Relaxed point defects in SnCd14Te16 (Cm)

Each is one defect in a periodic cell, named by the atoms that it adds and removes. Nearby atoms may have rearranged, and its site needn't be the most stable one. Unless it was free, the lattice is the bulk crystal's, which may come from another functional.

One interstitial Cu atom (Cd28CuSn2Te32), relaxed in r2SCAN+rVV10 with the lattice free:
63
Lattice="-0.0009 9.1573 9.1537 -0.0009 -9.1573 9.1537 12.9608 0 18.3058" pbc="T T T"
Sn 0.018 0 0.091
Te 1.369 0 2.561
Te 1.387 0 6.555
Te 1.593 -4.555 6.87
Cd 3.095 -2.14 6.858
Cd 3.095 2.14 6.858
Te 1.593 4.555 6.87
Cd 0.043 0 8.985
Cd 0.017 -4.538 9.188
Te 4.792 -2.296 9.191
Sn 6.497 0 9.225
Te 4.792 2.296 9.191
Cd 0.017 4.538 9.188
Te 1.556 0 11.401
Cd 3.127 -6.95 11.474
Te 1.584 -4.582 11.512
Te 1.584 4.582 11.512
Cd 3.127 6.95 11.474
Cd 3.194 -2.276 11.61
Cd 3.194 2.276 11.61
Te 7.957 0 11.684
Cu 6.416 0 13.749
Te 4.801 -6.852 13.758
Cd 6.374 -4.509 13.751
Te 4.934 -2.108 13.772
Te 4.934 2.108 13.772
Cd 6.374 4.509 13.751
Te 4.801 6.852 13.758
Te 7.918 0 15.845
Te 8.064 -4.569 16.03
Cd 3.274 -2.365 16.004
Cd 9.611 -2.206 16
Te 1.613 0 16.012
Cd 9.611 2.206 16
Cd 3.274 2.365 16.004
Te 8.064 4.569 16.03
Cd 6.489 -4.537 18.345
Cd 6.475 0 18.252
Cd 6.489 4.537 18.345
Te 4.802 -2.285 18.363
Te 11.268 -2.295 18.354
Te 4.802 2.285 18.363
Te 11.268 2.295 18.354
Cd 9.677 -6.882 20.615
Te 8.081 -4.566 20.646
Te 8.069 0 20.587
Te 8.081 4.566 20.646
Cd 9.677 6.882 20.615
Cd 9.729 -2.28 20.842
Cd 9.729 2.28 20.842
Te 11.306 -6.842 22.914
Cd 12.801 -4.43 22.92
Te 11.491 -1.992 22.935
Cd 6.399 0 22.852
Te 11.491 1.992 22.935
Cd 12.801 4.43 22.92
Te 11.306 6.842 22.914
Cd 9.799 -2.38 25.082
Cd 9.799 2.38 25.082
Te 8.109 0 25.171
Te 11.296 -2.277 27.481
Te 11.296 2.277 27.481
Cd 12.882 0 31.992
